Computed properties of CsSn2PCl6 (P4/mmm)

CsSn2PCl6 was built from RbZr2PCl6 (P4/mmm; itself a randomly generated crystal) by replacing Zr by Sn, then replacing Rb by Cs.

Method
VASP relaxed the cell in PBEsol, with PBE PAW potentials (P, Cl, Sn_d, Cs_sv), a 450 eV cutoff, Gaussian smearing of 0.1 eV. A copy was also relaxed with the machine-learned potential PET-OMAD-S.

Computing times, on virtual CPUs of a shared server
Method | k-points | One run
PBEsol (VASP) | 7×7×3 | 3.5 min on 1 CPU
PET-OMAD-S | n/a | under 1 s on 1 CPU
One run is the wall time to compute the 10-atom cell from scratch, at fixed geometry with those k-points, plus any analysis of its bands, orbitals and charges, which differs between methods.

The density of states is a broadened average over interpolated bands, and can be 20% or more from the value at the Fermi level itself. The formation energy's elemental references include orthorhombic P. The k-mesh alone can make changes of about 3% in the density of states, so its trend here is hardly resolved.

Properties
Formation energy (eV/atom): PBEsol gives −0.630, PET-OMAD-S gives −0.622
Volume per atom (Å³): PBEsol gives 30.55, PET-OMAD-S gives 30.39
Bulk modulus (GPa): PET-OMAD-S gives 27
Density of states at E_F (states/eV per atom): PBEsol gives 1.44

It has no band gap in PBEsol, and the states at the Fermi level are mainly P p. Local-orbital PBE in the program CP2K disagrees on the volume per atom, giving 33.68 Å³.

Stability
At 0 K, PET-OMAD-S finds it unstable, with imaginary vibration at the zone centre (down to 41i cm⁻¹).

Structure
The crystal is tetragonal (P4/mmm). Its primitive cell in fractional coordinates:
a, b, c = 5.318, 5.318, 10.803 Å; α, β, γ = 90°, 90°, 90°
P 0.5 0.5 0
Cl 0.5 0 0.7382
Cl 0 0 0
Cl 0 0.5 0.7382
Cl 0.5 0 0.2618
Cl 0 0 0.5
Cl 0 0.5 0.2618
Cs 0.5 0.5 0.5
Sn 0 0 0.7542
Sn 0 0 0.2458